Relaxed structures from a DFT study of Na on Al's site in YAl3N4 (Cm)

They can include metastable forms and reference structures, such as a clean host or a free molecule. Learned potentials proposed many of the starting structures, and made any amorphous part.

A periodic cell (Al26N36NaY9, charge +1, atomic moments summing to 0.7 μB), relaxed in r2SCAN:
72
Lattice="0 -9.8123 0 9.1326 0 5.0285 -8.6343 -4.9061 5.0669" pbc="T T T"
Y 0.155 -0.086 0.155
N 0.045 -8.102 1.333
N 0.116 -4.977 1.388
N 0.015 -1.825 1.372
Al 1.766 -8.192 2.024
Al 1.825 -4.938 2.109
Al 1.707 -1.742 2.079
Na 4.117 -0.45 2.445
Al -1.383 -8.155 2.454
Al -1.369 -4.959 2.485
Al -1.394 -1.689 2.503
N -1.166 -9.808 3.397
N 4.735 -5.095 3.411
N -1.278 -3.358 3.529
N -1.298 -6.591 3.571
N 4.692 -2.068 3.783
N -4.634 -9.789 3.937
N 1.239 -1.672 3.948
N 1.416 -8.176 3.95
N -4.551 -6.511 4.018
N 1.284 -4.929 3.982
N -4.668 -3.293 3.993
N 7.326 -0.152 4.101
Al -5.519 -11.424 4.417
Al 0.439 -9.798 4.444
Al -5.616 -4.916 4.434
Al 6.587 -8.283 4.524
Al -5.505 -8.141 4.49
Al 0.417 -6.569 4.487
Al 6.339 -4.988 4.462
Al 0.368 -3.306 4.487
Al 6.331 -1.776 4.586
Y 3.515 -8.14 4.825
Y -2.679 -9.558 4.944
Y 3.247 -4.864 5.027
Y -2.777 -12.962 5.081
Y 3.121 -11.475 5.141
Y -2.667 -6.21 5.279
N -2.509 -11.232 6.238
N 3.379 -9.659 6.269
N 3.354 -6.602 6.293
N -6.275 -4.963 6.28
N -2.625 -7.969 6.418
N 0.081 -13.048 6.529
N -5.815 -11.485 6.486
N 0.114 -9.737 6.478
N -5.832 -8.219 6.541
N 6.008 -8.181 6.451
N 0.01 -6.485 6.507
N 6.013 -4.942 6.498
N 3.346 -3.309 6.452
N 6 -1.666 6.603
N -2.683 -4.312 7.008
Al -0.836 -11.369 7.083
Al 5.045 -9.817 7.1
Al 5.048 -6.547 7.14
Al 5.05 -3.299 7.149
Al -0.892 -8.144 7.157
Al -4.011 -11.391 7.285
Al 1.911 -9.701 7.423
Al 1.861 -6.551 7.419
Al -0.705 -4.843 7.372
Al 1.858 -3.254 7.495
Al -4.064 -8.283 7.581
N -3.322 -13.31 7.966
N 2.03 -11.372 8.39
N 1.909 -4.921 8.387
N 2.036 -8.118 8.466
N -1.384 -11.503 8.968
N -1.394 -8.293 9.006
Y 0.55 -11.439 10.035
Y 0.516 -8.271 10.064

A periodic cell (Al26N36NaY9, charge -2), relaxed in r2SCAN:
72
Lattice="0 -9.8123 0 9.1326 0 5.0285 -8.6343 -4.9061 5.0669" pbc="T T T"
N 0.126 -8.181 1.306
N 0.172 -4.907 1.322
N 0.126 -1.633 1.305
Al 1.834 -8.197 2.047
Al 1.834 -1.616 2.046
Al 1.87 -4.906 2.08
Al -1.335 -8.172 2.444
Al -1.336 -1.64 2.444
Al -1.295 -4.907 2.456
N -1.217 -9.812 3.437
N -1.173 -6.537 3.424
N 4.713 -4.908 3.433
N -1.174 -3.275 3.422
N 4.664 -8.165 3.475
N 4.662 -1.649 3.475
N 1.294 -8.21 3.872
N 1.312 -4.905 3.936
N 1.294 -1.6 3.871
N -4.614 -9.814 3.997
N -4.632 -6.546 3.981
N -4.629 -3.269 3.984
N 7.064 -9.813 4.267
Al 0.405 -9.812 4.433
Al -5.503 -11.451 4.496
Al -5.503 -8.177 4.496
Al 6.28 -8.184 4.528
Al 0.433 -6.583 4.459
Al -5.512 -4.907 4.494
Al 6.332 -4.908 4.453
Al 0.433 -3.229 4.457
Al 6.278 -1.63 4.528
Y 3.146 -11.458 5.065
Y -2.684 -9.815 5.081
Y 3.148 -8.174 5.064
Y -2.682 -6.545 5.054
Y 3.221 -4.91 5.051
Y -2.677 -3.273 5.057
N -2.83 -4.911 6.288
N 0.317 -12.806 6.366
N -2.552 -11.453 6.426
N 3.368 -9.816 6.399
N -2.551 -8.178 6.425
N 0.316 -6.819 6.367
N 3.411 -6.538 6.387
N 3.412 -3.282 6.388
N -5.809 -11.455 6.523
N 0.117 -9.813 6.51
N -5.808 -8.171 6.522
N -5.883 -4.906 6.506
N 6.056 -4.907 6.518
N 6.011 -8.149 6.582
N 6.012 -1.663 6.58
Al -0.807 -11.447 7.103
Al -0.806 -8.179 7.103
Al 5.071 -9.813 7.151
Al 5.08 -6.538 7.156
Na -0.752 -4.904 7.162
Al 5.081 -3.276 7.157
Al -4.036 -11.463 7.528
Al 1.881 -9.814 7.505
Al -4.035 -8.164 7.528
Al 1.89 -6.575 7.454
Al -4.113 -4.907 7.525
Al 1.89 -3.242 7.455
N 2.002 -4.909 8.433
N 2.031 -11.439 8.5
N 2.031 -8.19 8.5
N -1.43 -11.456 9.013
N -1.433 -8.169 9.013
Y 0.46 -4.905 10.034
Y 0.503 -11.448 10.072
Y 0.5 -8.18 10.071

A periodic cell (Al26N36NaY9), relaxed in r2SCAN:
72
Lattice="0 -9.8123 0 9.1326 0 5.0285 -8.6343 -4.9061 5.0669" pbc="T T T"
N 0.112 -8.25 1.22
N 0.109 -1.567 1.22
N 0.127 -4.906 1.377
Al 1.833 -8.211 1.994
Al 1.831 -1.603 1.994
Al 1.844 -4.907 2.088
Al -1.316 -8.173 2.441
Al -1.317 -1.638 2.441
Al -1.348 -4.907 2.488
Al 4.417 -9.814 2.66
N -1.238 -9.812 3.4
N 4.706 -4.908 3.412
N 4.508 -8.081 3.503
N -1.276 -6.55 3.508
N -1.275 -3.264 3.509
N 4.507 -1.737 3.505
N 1.242 -8.211 3.792
N 1.24 -1.599 3.792
N -4.582 -9.813 3.946
N 1.31 -4.906 3.955
N -4.525 -6.522 4.058
N -4.528 -3.292 4.058
Al 0.382 -9.811 4.369
Al 6.164 -8.072 4.411
Al 0.421 -6.599 4.419
Al 6.338 -4.907 4.421
Al 0.42 -3.215 4.419
Al 6.164 -1.743 4.41
Al -5.457 -11.45 4.498
Al -5.456 -8.175 4.5
Al -5.527 -4.908 4.497
Y 8.804 -0.001 4.847
Y -2.677 -9.81 5.036
Y 3.012 -11.507 5.128
Y 3.013 -8.114 5.128
Y 3.253 -4.905 5.093
Y -2.63 -6.386 5.319
Y -2.632 -3.426 5.317
N 0.408 -12.736 6.332
N 0.41 -6.893 6.331
N -2.568 -11.481 6.399
N 3.378 -9.811 6.36
N -2.569 -8.144 6.399
N -5.839 -11.44 6.488
N 0.13 -9.812 6.48
N -5.839 -8.186 6.488
N 6.077 -8.188 6.453
N 3.468 -6.513 6.465
N -5.763 -4.908 6.511
N 6.087 -4.906 6.49
N 3.466 -3.296 6.465
N 6.077 -1.626 6.455
Na -0.247 -4.909 7.007
Al -0.774 -11.42 7.075
Al 5.093 -9.812 7.085
Al -0.774 -8.205 7.075
Al 5.161 -6.535 7.181
N -2.417 -4.913 7.161
Al 5.159 -3.277 7.181
Al 1.943 -13.025 7.504
Al -4.117 -11.427 7.498
Al 1.924 -9.812 7.521
Al -4.117 -8.201 7.499
Al 1.944 -6.601 7.503
N 2.066 -11.427 8.519
N 2.068 -8.199 8.518
N 1.924 -4.908 8.514
N -1.885 -4.907 8.642
N -1.411 -11.457 8.96
N -1.412 -8.169 8.959
Y 0.518 -11.436 10.081
Y 0.519 -8.191 10.078

A periodic cell (Al26N36NaY9, atomic moments summing to 1.5 μB), relaxed in r2SCAN:
72
Lattice="0 -9.8123 0 9.1326 0 5.0285 -8.6343 -4.9061 5.0669" pbc="T T T"
N 0.126 -8.206 1.295
N 0.157 -4.91 1.349
N 0.125 -1.621 1.298
Al 1.845 -8.198 2.033
Al 1.845 -1.621 2.033
Al 1.864 -4.91 2.082
Al -1.333 -8.176 2.45
Al 4.513 -9.809 2.499
Al -1.323 -4.91 2.456
Al -1.336 -1.643 2.451
N -1.226 -9.816 3.426
N -1.212 -6.546 3.444
N 4.711 -4.905 3.421
N -1.217 -3.278 3.446
N 4.626 -8.144 3.469
N 4.626 -1.665 3.466
N 1.284 -8.211 3.859
N 1.276 -1.608 3.861
N -4.613 -9.812 3.98
N -4.614 -6.533 3.991
N 1.303 -4.909 3.951
N -4.625 -3.282 3.985
N 6.956 -9.811 4.184
Al 0.397 -9.813 4.405
Al 0.429 -6.59 4.412
Al 0.425 -3.235 4.404
Al -5.495 -11.445 4.5
Al -5.493 -8.178 4.504
Al 6.219 -8.114 4.52
Al -5.531 -4.91 4.484
Al 6.323 -4.908 4.451
Al 6.222 -1.7 4.514
Y 3.128 -11.458 5.066
Y -8.623 -11.444 5.063
Y -2.696 -9.808 5.058
Y 3.129 -8.165 5.072
Y -2.683 -6.5 5.11
Y 3.236 -4.911 5.051
Y -2.702 -3.297 5.102
N 0.341 -12.751 6.36
N -2.565 -11.452 6.411
N 3.373 -9.815 6.388
N -2.563 -8.166 6.41
N 0.342 -6.87 6.358
N 3.429 -6.534 6.399
N 3.426 -3.279 6.392
N -5.819 -11.452 6.512
N 0.138 -9.817 6.494
N -5.82 -8.179 6.514
N 6.034 -8.165 6.542
N -5.846 -4.91 6.497
N -2.662 -4.897 6.493
N 6.062 -4.906 6.503
N 6.033 -1.651 6.539
Al -0.845 -11.412 7.123
Al 5.073 -9.814 7.137
Al -0.839 -8.205 7.118
Al 5.106 -6.536 7.153
Na -0.554 -4.907 7.164
Al 5.102 -3.278 7.151
Al -4.068 -11.446 7.513
Al 1.908 -9.812 7.515
Al -4.066 -8.177 7.51
Al 1.943 -6.595 7.482
Al 1.951 -3.221 7.488
N 1.962 -4.909 8.439
N 2.035 -11.433 8.508
N 2.039 -8.192 8.508
N -1.426 -11.456 9.006
N -1.426 -8.171 9.003
Y 0.424 -4.914 10.036
Y 0.51 -8.191 10.087

A periodic cell (Al26N36NaY9, charge +2, atomic moments summing to 1.4 μB), relaxed in r2SCAN:
72
Lattice="0 -9.8123 0 9.1326 0 5.0285 -8.6343 -4.9061 5.0669" pbc="T T T"
Y -0.023 -9.832 0.04
N 0.096 -8.152 1.329
N 0.112 -4.979 1.324
N 0.145 -1.678 1.339
Al 1.783 -8.152 2.072
Al 1.803 -4.939 2.082
Al 1.823 -1.712 2.08
Al -1.371 -5.004 2.426
Al -1.398 -1.637 2.356
Al -1.378 -8.211 2.451
Al 4.233 -9.758 2.657
N -1.37 -3.3 3.282
N -1.227 -9.882 3.41
N 4.66 -8.143 3.382
N 4.685 -1.556 3.373
N -1.303 -6.62 3.542
N 4.627 -4.84 3.475
N 1.301 -8.273 3.893
N 1.187 -4.946 3.933
N 1.258 -1.72 3.935
N -4.621 -9.853 3.978
N -4.825 -3.338 3.952
N -4.458 -6.598 4.123
N 7.122 -9.802 4.173
Al 0.281 -3.31 4.171
Al 0.387 -9.885 4.434
Al -5.486 -8.209 4.535
Al 6.274 -8.21 4.494
Al 0.397 -6.671 4.473
Al 6.263 -4.899 4.464
Al 6.316 -1.606 4.459
Al -5.57 -11.343 4.617
Al -5.501 -5.098 4.592
Y -2.864 -12.763 4.859
Y -2.702 -9.502 4.986
Y 3.172 -8.193 5.105
Y 3.107 -4.993 5.083
Y 3.182 -1.735 5.052
Y -2.532 -6.174 5.322
N -1.424 -4.193 6.068
N -0.6 -3.193 6.062
N -2.757 -11.207 6.305
N 3.323 -9.893 6.363
N -2.523 -7.951 6.447
N 0.386 -6.883 6.386
N 3.469 -3.362 6.368
N 0.07 -9.9 6.519
N -5.826 -8.213 6.537
N 5.998 -8.208 6.547
N 3.465 -6.587 6.463
N 6.067 -4.992 6.481
N -5.851 -4.932 6.53
N 5.982 -1.678 6.49
N -5.861 -11.448 6.557
Al 5.2 -3.359 7.011
Al -1.115 -11.27 7.121
Al 5.035 -9.856 7.116
Al -0.788 -8.181 7.137
Al 5.14 -6.593 7.211
Al -4.137 -11.357 7.515
Al 1.866 -9.893 7.505
Al -4.062 -8.146 7.505
Al 1.964 -6.714 7.503
Na -0.039 -4.937 7.467
Al 2.658 -3.352 7.964
N 2.04 -11.505 8.53
N 2.057 -8.286 8.535
N 2.064 -5.047 8.537
N -1.546 -11.456 8.95
N -1.452 -8.184 9.012
Y 0.411 -11.476 10.014
Y 0.488 -8.222 10.086

A periodic cell (Al26N36NaY9, charge -1, atomic moments summing to 0.7 μB), relaxed in r2SCAN:
72
Lattice="0 -9.8123 0 9.1326 0 5.0285 -8.6343 -4.9061 5.0669" pbc="T T T"
N 0.12 -8.211 1.278
N 0.166 -4.914 1.327
N 0.119 -1.619 1.277
Al 1.833 -8.202 2.03
Al 1.833 -1.618 2.026
Al 1.867 -4.909 2.076
Al -1.325 -8.179 2.448
Al -1.324 -1.647 2.449
Al 4.487 -9.808 2.522
Al -1.302 -4.912 2.454
N -1.221 -9.82 3.43
N -1.187 -6.547 3.434
N 4.712 -4.901 3.424
N -1.187 -3.282 3.434
N 4.621 -8.141 3.487
N 4.622 -1.663 3.486
N 1.283 -8.215 3.849
N 1.283 -1.605 3.845
N 1.315 -4.909 3.934
N -4.601 -9.814 3.993
N -4.597 -6.538 3.995
N -4.6 -3.277 3.993
N 6.953 -9.81 4.2
Al 0.404 -9.817 4.417
Al 0.441 -6.588 4.446
Al 6.333 -4.905 4.441
Al 0.439 -3.233 4.446
Al -5.492 -11.451 4.497
Al -5.489 -8.175 4.497
Al 6.225 -8.121 4.526
Al -5.513 -4.909 4.478
Al 6.226 -1.688 4.527
Y -2.66 -13.084 5.093
Y 3.103 -11.467 5.08
Y -2.677 -9.8 5.078
Y 3.106 -8.163 5.085
Y -2.658 -6.509 5.097
Y 3.228 -4.91 5.058
N 0.334 -12.795 6.359
N -2.553 -11.446 6.425
N 3.374 -9.817 6.395
N -2.552 -8.152 6.422
N 0.339 -6.828 6.359
N 3.433 -6.532 6.404
N 3.431 -3.285 6.402
N -5.815 -11.457 6.512
N 0.119 -9.81 6.503
N -5.813 -8.173 6.512
N -5.857 -4.909 6.489
N -2.746 -4.893 6.457
N 6.072 -4.908 6.505
N 6.032 -8.164 6.557
N 6.034 -1.654 6.557
Al -0.798 -11.438 7.093
Al 5.073 -9.814 7.148
Al -0.797 -8.178 7.093
Al 5.107 -6.535 7.156
Na -0.625 -4.907 7.155
Al 5.106 -3.28 7.155
Al -4.057 -11.45 7.52
Al 1.889 -9.814 7.505
Al -4.055 -8.166 7.518
Al 1.908 -6.583 7.456
Al 1.909 -3.231 7.457
N 1.99 -4.907 8.444
N 2.045 -11.438 8.5
N 2.047 -8.189 8.498
N -1.426 -11.456 8.998
N -1.426 -8.164 8.999
Y 0.428 -4.914 9.999
Y 0.512 -11.449 10.068
Y 0.514 -8.19 10.066

A periodic cell (Al26N36NaY9, charge +1, atomic moments summing to 0.7 μB), relaxed in r2SCAN:
72
Lattice="0 -9.8123 0 9.1326 0 5.0285 -8.6343 -4.9061 5.0669" pbc="T T T"
N 0.107 -8.245 1.222
N 0.109 -1.564 1.221
N 0.124 -4.907 1.377
Al 1.825 -8.195 1.99
Al 1.827 -1.613 1.991
Al 1.841 -4.906 2.085
Al -1.319 -8.179 2.444
Al -1.319 -1.633 2.439
Al -1.352 -4.907 2.479
Al 4.343 -9.803 2.689
N -1.248 -9.815 3.405
N 4.718 -4.906 3.392
N 4.519 -8.092 3.508
N -1.287 -6.552 3.507
N -1.286 -3.258 3.504
N 4.533 -1.715 3.489
N 1.234 -8.21 3.785
N 1.242 -1.598 3.789
N -4.57 -9.814 3.946
N 1.307 -4.904 3.953
N -4.517 -6.519 4.059
N -4.518 -3.291 4.051
Al 0.378 -9.812 4.368
Al 0.419 -6.595 4.412
Al 6.339 -4.906 4.421
Al 0.42 -3.214 4.414
Al -5.452 -11.446 4.497
Al -5.45 -8.181 4.497
Al 6.139 -8.034 4.471
Al -5.529 -4.906 4.488
Al 6.149 -1.779 4.463
Y 8.826 -9.808 4.86
Y 3.019 -11.502 5.12
Y -2.673 -9.818 5.053
Y 2.998 -8.12 5.134
Y 3.258 -4.912 5.075
Y -2.634 -6.382 5.277
Y -2.637 -3.44 5.266
N 0.4 -12.742 6.327
N 0.412 -6.893 6.324
N -2.567 -11.526 6.393
N 3.375 -9.815 6.358
N -2.562 -8.114 6.391
N 6.073 -1.628 6.449
N -5.838 -11.439 6.486
N 0.118 -9.816 6.482
N -5.837 -8.184 6.486
N 6.071 -8.182 6.457
N 3.469 -6.513 6.462
N -5.764 -4.902 6.507
N 6.086 -4.906 6.482
N 3.465 -3.3 6.454
Na -0.201 -4.913 7.003
Al -0.772 -11.431 7.073
Al 5.088 -9.81 7.089
Al -0.765 -8.202 7.071
Al 5.157 -6.528 7.183
Al 5.154 -3.285 7.176
N -2.397 -4.912 7.306
Al 1.948 -13.023 7.503
Al -4.121 -11.433 7.488
Al 1.921 -9.818 7.52
Al -4.118 -8.196 7.483
Al 1.951 -6.605 7.508
N 2.073 -11.431 8.516
N 2.075 -8.203 8.515
N 1.927 -4.909 8.512
N -1.847 -4.896 8.628
N -1.422 -11.468 8.961
N -1.416 -8.157 8.958
Y 0.519 -11.43 10.074
Y 0.524 -8.194 10.076

A periodic cell (Al26N36NaY9, charge +3, atomic moments summing to 0.7 μB), relaxed in r2SCAN:
72
Lattice="0 -9.8123 0 9.1326 0 5.0285 -8.6343 -4.9061 5.0669" pbc="T T T"
Y 0.021 -6.443 0.037
Y 0.032 -3.269 0.019
N 0.125 -8.215 1.185
N 0.148 -1.517 1.209
N 0.194 -4.81 1.536
Al 1.827 -8.224 1.999
Al 1.885 -1.583 1.965
Al 1.975 -4.96 2.08
Al -1.38 -1.566 2.323
Al -1.313 -8.208 2.407
Al -1.446 -4.997 2.423
Al 4.41 -9.779 2.739
N -1.387 -3.267 3.264
N -1.257 -9.845 3.381
N 4.709 -4.85 3.418
N 4.552 -8.049 3.527
N -1.267 -6.594 3.476
Al 0.423 -3.405 3.501
N 4.533 -1.67 3.544
N 6.833 -9.777 3.796
N 1.239 -8.3 3.796
N 1.193 -1.73 3.762
N -4.596 -9.809 3.954
N 7.166 -6.493 3.988
N 1.348 -4.958 3.981
N -4.716 -3.296 3.971
N -4.422 -6.58 4.12
Al 0.351 -9.903 4.329
Al 0.426 -6.673 4.401
Al -5.458 -8.18 4.517
Al 6.161 -8.051 4.544
Al 6.299 -4.842 4.483
Al 6.177 -1.704 4.487
Al -5.465 -11.335 4.607
Al -5.441 -5.072 4.616
Y -2.705 -12.901 5.007
Y -2.696 -9.539 4.997
Y 3.015 -8.185 5.146
Y 3.306 -5.001 5.096
Y 2.981 -1.751 5.095
Y -2.479 -6.209 5.341
N -2.693 -11.249 6.339
N 0.43 -6.849 6.345
N 3.336 -9.891 6.366
Na 0.559 -4.473 6.433
N 3.477 -3.348 6.405
N 6.034 -1.625 6.448
N -5.826 -11.462 6.517
N 0.114 -9.906 6.524
N -5.801 -8.185 6.508
N 6.057 -8.207 6.503
N -2.502 -7.978 6.473
N 3.481 -6.594 6.5
N 6.046 -4.952 6.462
N -5.697 -4.909 6.548
N -1.648 -4.274 6.522
Al 5.049 -9.831 7.089
Al -0.75 -8.118 7.134
Al 5.221 -3.288 7.062
Al 5.153 -6.601 7.227
Al -1.158 -11.071 7.266
Al -4.125 -11.389 7.525
Al 1.917 -9.877 7.548
Al -4.064 -8.126 7.522
Al 1.965 -6.666 7.525
N -2.307 -4.887 7.511
Al 2.735 -3.316 8.03
N 2.058 -8.255 8.544
N 2.077 -11.482 8.58
N 2.097 -4.999 8.564
N -1.407 -8.145 9.027
Y 0.294 -4.876 9.823

A periodic cell (Al53N72NaY18, charge -2), relaxed in r2SCAN:
144
Lattice="-6.4205 -3.2708 -10.0826 -5.9223 -11.4476 0.0128 -11.8446 6.5415 0.0256" pbc="T T T"
Y -12.365 -8.178 -10.052
Y -18.262 -3.271 -10.053
Y -12.348 -1.637 -10.069
Y -24.161 -8.176 -10.04
N -15.256 -10.122 -8.769
N -18.4 -8.177 -8.847
N -15.248 -6.234 -8.771
N -12.215 -13.073 -8.725
N -12.148 -9.82 -8.73
N -12.149 -6.541 -8.728
N -18.098 -4.889 -8.692
N -12.206 -3.284 -8.731
N -18.115 -1.625 -8.713
N -12.191 -0.015 -8.71
N -18.134 1.625 -8.713
N -21.453 -8.171 -8.562
N -9.504 -8.184 -8.602
N -21.358 -4.916 -8.573
N -9.517 -4.922 -8.599
N -15.441 -3.195 -8.613
N -9.535 -1.709 -8.616
N -15.452 0.023 -8.603
Al -10.511 -13.076 -7.977
Al -10.468 -9.821 -7.99
Na -16.306 -8.178 -7.961
Al -10.473 -6.55 -7.986
Al -16.356 -4.87 -8.016
Al -10.502 -3.3 -7.991
Al -16.405 -1.606 -7.98
Al -10.452 -0.035 -8.031
Al -16.429 1.64 -7.967
Al -13.689 -9.861 -7.681
Al -13.687 -6.495 -7.676
Al -19.665 -8.174 -7.593
Al -19.581 -4.92 -7.591
Al -7.761 -4.912 -7.628
Al -13.686 -3.26 -7.618
Al -19.591 -1.639 -7.601
Al -7.775 -1.647 -7.635
Al -13.672 0.016 -7.606
N -13.589 -8.181 -6.706
N -13.548 -11.467 -6.627
N -19.509 -6.525 -6.579
N -7.635 -6.546 -6.64
N -13.547 -4.888 -6.619
N -19.469 -3.268 -6.618
N -7.631 -3.279 -6.646
N -13.559 -1.632 -6.628
N -13.601 1.624 -6.595
N -11.059 -9.812 -6.126
N -11.064 -6.543 -6.122
N -16.972 -4.911 -6.108
N -11.062 -3.274 -6.121
N -16.976 -1.629 -6.106
N -5.143 -1.634 -6.123
N -11.072 0.006 -6.123
N -16.992 1.632 -6.099
N -17.116 -8.18 -5.777
Al -11.951 -11.443 -5.608
Al -11.977 -8.179 -5.65
Al -6.026 -6.545 -5.611
Al -11.949 -4.906 -5.598
Al -17.853 -3.283 -5.598
Al -6.027 -3.27 -5.618
Al -11.944 -1.628 -5.61
Al -17.896 -6.547 -5.528
Al -11.988 1.642 -5.543
Y -15.096 -8.166 -5.058
Y -9.146 0.033 -5.06
Y -9.133 -9.836 -5.048
Y -9.141 -6.546 -5.04
Y -15.052 -4.913 -5.021
Y -9.135 -3.26 -5.047
Y -15.049 -1.642 -5.014
Y -3.227 -1.639 -5.015
Y -15.079 1.624 -4.983
N -8.998 -11.443 -3.661
N -8.985 -8.197 -3.722
N -14.913 -6.547 -3.673
N -8.972 -4.902 -3.713
N -14.908 -3.276 -3.665
N -8.994 -1.609 -3.728
N -9 1.653 -3.689
N -12.239 -8.177 -3.584
N -6.315 -6.55 -3.581
N -12.236 -4.908 -3.561
N -18.151 -3.286 -3.558
N -6.314 -3.261 -3.585
N -12.248 -1.636 -3.56
N -14.926 -0.022 -3.645
N -6.312 0.019 -3.594
N -14.92 3.267 -3.643
N -18.195 -6.51 -3.464
N -12.286 1.598 -3.479
Al -7.274 -8.206 -2.983
Al -7.28 -4.905 -2.952
Al -7.282 -1.604 -2.99
Al -7.293 1.656 -2.962
Al -7.294 -11.447 -2.916
Al -13.207 -6.549 -2.937
Al -13.2 -3.272 -2.924
Al -13.223 -0.016 -2.898
Al -13.212 3.269 -2.908
Al -10.464 -8.179 -2.598
Al -16.395 -6.537 -2.557
Al -10.446 -4.904 -2.585
Al -4.56 -3.269 -2.564
Al -10.463 -1.626 -2.592
Al -4.565 0.005 -2.578
Al -10.49 1.643 -2.583
Al -16.382 -3.283 -2.546
Al -16.407 -0.017 -2.541
N -10.357 -9.807 -1.59
N -10.316 -6.545 -1.636
N -16.233 -4.908 -1.556
N -4.441 -4.914 -1.586
N -10.318 -3.264 -1.633
N -16.283 -1.65 -1.551
N -4.444 -1.629 -1.579
N -10.352 0.004 -1.593
N -10.35 3.273 -1.585
N -7.834 -8.235 -1.164
N -7.835 -1.577 -1.172
N -13.758 -6.554 -1.072
N -7.839 -4.906 -1.104
N -13.76 -3.252 -1.063
N -1.924 -0.01 -1.065
N -7.845 1.654 -1.091
N -13.787 -0.011 -1.033
N -13.794 3.266 -1.04
Al -8.735 -9.826 -0.571
Al -8.708 -6.599 -0.59
Al -2.824 -4.914 -0.556
Al -8.708 -3.214 -0.591
Al -2.826 -1.636 -0.553
Al -8.731 0.021 -0.589
Al -8.731 3.282 -0.568
Al -14.602 -4.905 -0.508
Al -14.665 -1.647 -0.524
Y -5.973 -8.172 0.011
Y -11.809 -6.557 0.014
Y -11.808 -3.252 0.019
Y -5.98 -1.647 0.011
Y -11.852 3.269 0.016

A periodic cell (Al53N72NaY18), relaxed in r2SCAN:
144
Lattice="-6.4205 -3.2708 -10.0826 -5.9223 -11.4476 0.0128 -11.8446 6.5415 0.0256" pbc="T T T"
Y -12.368 -11.442 -10.051
Y -12.383 -4.911 -10.063
Y -12.355 -8.17 -10.038
Y -18.167 -9.681 -9.773
Y -18.146 -6.674 -9.747
N -15.237 -10.191 -8.751
N -15.22 -6.162 -8.753
N -12.199 -13.097 -8.724
N -12.173 -9.807 -8.706
N -12.16 -6.535 -8.703
N -18.113 -4.918 -8.664
N -12.212 -3.251 -8.744
N -18.137 -1.659 -8.722
N -12.212 0.013 -8.703
N -18.12 1.625 -8.714
N -21.365 -8.175 -8.556
N -9.517 -8.18 -8.598
N -21.38 -4.887 -8.573
N -9.519 -4.934 -8.607
N -15.451 -3.176 -8.617
N -9.528 -1.737 -8.619
N -15.472 0.002 -8.619
Na -15.787 -8.175 -8.087
Al -10.504 -13.06 -7.962
Al -10.495 -9.795 -7.975
N -17.956 -8.181 -7.962
Al -10.478 -6.55 -7.971
Al -16.33 -4.826 -7.995
Al -10.501 -3.311 -7.994
Al -16.431 -1.616 -7.977
Al -10.431 -0.087 -8.028
Al -16.424 1.618 -7.952
Al -13.672 -9.915 -7.635
Al -13.655 -6.436 -7.626
Al -19.664 -4.857 -7.597
Al -7.761 -4.921 -7.626
Al -13.684 -3.251 -7.618
Al -7.769 -1.676 -7.629
Al -19.611 -1.633 -7.603
Al -13.75 -0.041 -7.617
Al -19.762 -8.177 -7.412
N -13.57 -11.506 -6.602
N -13.696 -8.175 -6.636
N -7.661 -6.553 -6.625
N -19.649 -6.448 -6.572
N -13.555 -4.851 -6.575
N -19.491 -3.253 -6.598
N -7.653 -3.297 -6.633
N -13.563 -1.64 -6.615
N -13.739 1.546 -6.583
N -17.428 -8.179 -6.448
N -11.106 -9.799 -6.109
N -11.102 -6.551 -6.099
N -16.959 -4.9 -6.114
N -11.051 -3.281 -6.113
N -16.972 -1.629 -6.097
N -5.173 -1.642 -6.125
N -11.076 -0.011 -6.149
N -17.022 1.624 -6.104
Al -18.002 -6.441 -5.653
Al -12.088 1.538 -5.664
Al -11.972 -11.447 -5.593
Al -12.035 -8.17 -5.59
Al -6.047 -6.555 -5.604
Al -11.948 -4.897 -5.56
Al -17.865 -3.263 -5.59
Al -6.051 -3.282 -5.616
Al -11.943 -1.656 -5.6
Y -15.357 -8.147 -5.168
Y -9.175 -9.792 -5.026
Y -9.174 -6.528 -5.009
Y -15.037 -4.904 -4.962
Y -9.135 -3.29 -5.006
Y -15.039 -1.671 -4.984
Y -3.309 -1.619 -4.962
Y -9.16 0.001 -5.034
Y -15.164 1.6 -4.929
N -9.007 1.734 -3.793
N -8.988 -11.411 -3.654
N -9.003 -8.163 -3.675
N -14.878 -6.628 -3.708
N -9.009 -1.637 -3.684
N -18.141 -6.552 -3.594
N -6.305 -6.553 -3.559
N -9.014 -4.913 -3.622
N -18.129 -3.284 -3.557
N -14.852 -3.281 -3.592
N -6.319 -3.273 -3.573
N -14.9 -0.047 -3.623
N -6.323 0.02 -3.594
N -12.229 1.646 -3.606
N -14.914 3.264 -3.635
N -12.204 -8.171 -3.54
N -12.222 -4.916 -3.512
N -12.221 -1.642 -3.543
Al -7.275 -8.201 -2.97
Al -7.279 -1.608 -2.976
Al -7.302 1.691 -3.002
Al -13.172 -6.571 -2.9
Al -19.117 -4.901 -2.922
Al -7.29 -4.915 -2.912
Al -13.185 -0.018 -2.917
Al -13.2 3.264 -2.942
Al -13.141 -3.281 -2.84
Al -16.357 -6.55 -2.575
Al -4.561 0.012 -2.563
Al -10.441 1.668 -2.603
Al -10.474 -8.168 -2.528
Al -10.479 -4.911 -2.481
Al -16.368 -3.279 -2.535
Al -4.559 -3.28 -2.549
Al -10.475 -1.64 -2.544
Al -16.385 -0.035 -2.512
N -10.337 -9.822 -1.567
N -16.205 -4.929 -1.571
N -4.426 -4.924 -1.575
N -4.434 -1.635 -1.584
N -10.338 0.042 -1.624
N -10.322 3.29 -1.592
N -10.392 -6.557 -1.466
N -10.4 -3.248 -1.475
N -16.241 -1.67 -1.522
N -7.828 -1.563 -1.161
N -7.812 -8.247 -1.149
N -7.857 -4.905 -1.051
N -1.894 -0.035 -1.092
N -7.855 1.669 -1.134
N -13.756 3.257 -1.063
N -13.656 -6.531 -0.986
N -13.747 -0.006 -1.043
N -13.638 -3.284 -0.934
Al -8.715 -9.849 -0.566
Al -8.7 -6.635 -0.56
Al -8.7 -3.177 -0.568
Al -2.807 -1.652 -0.564
Al -8.721 0.043 -0.6
Al -8.703 3.301 -0.56
Al -14.596 -4.91 -0.527
Al -14.617 -1.657 -0.499
Al -14.644 1.623 -0.53
Y -17.737 -4.919 0.029
Y -11.811 -0.038 0.01
Y -5.94 1.67 -0.018
Y -11.824 3.258 0.018
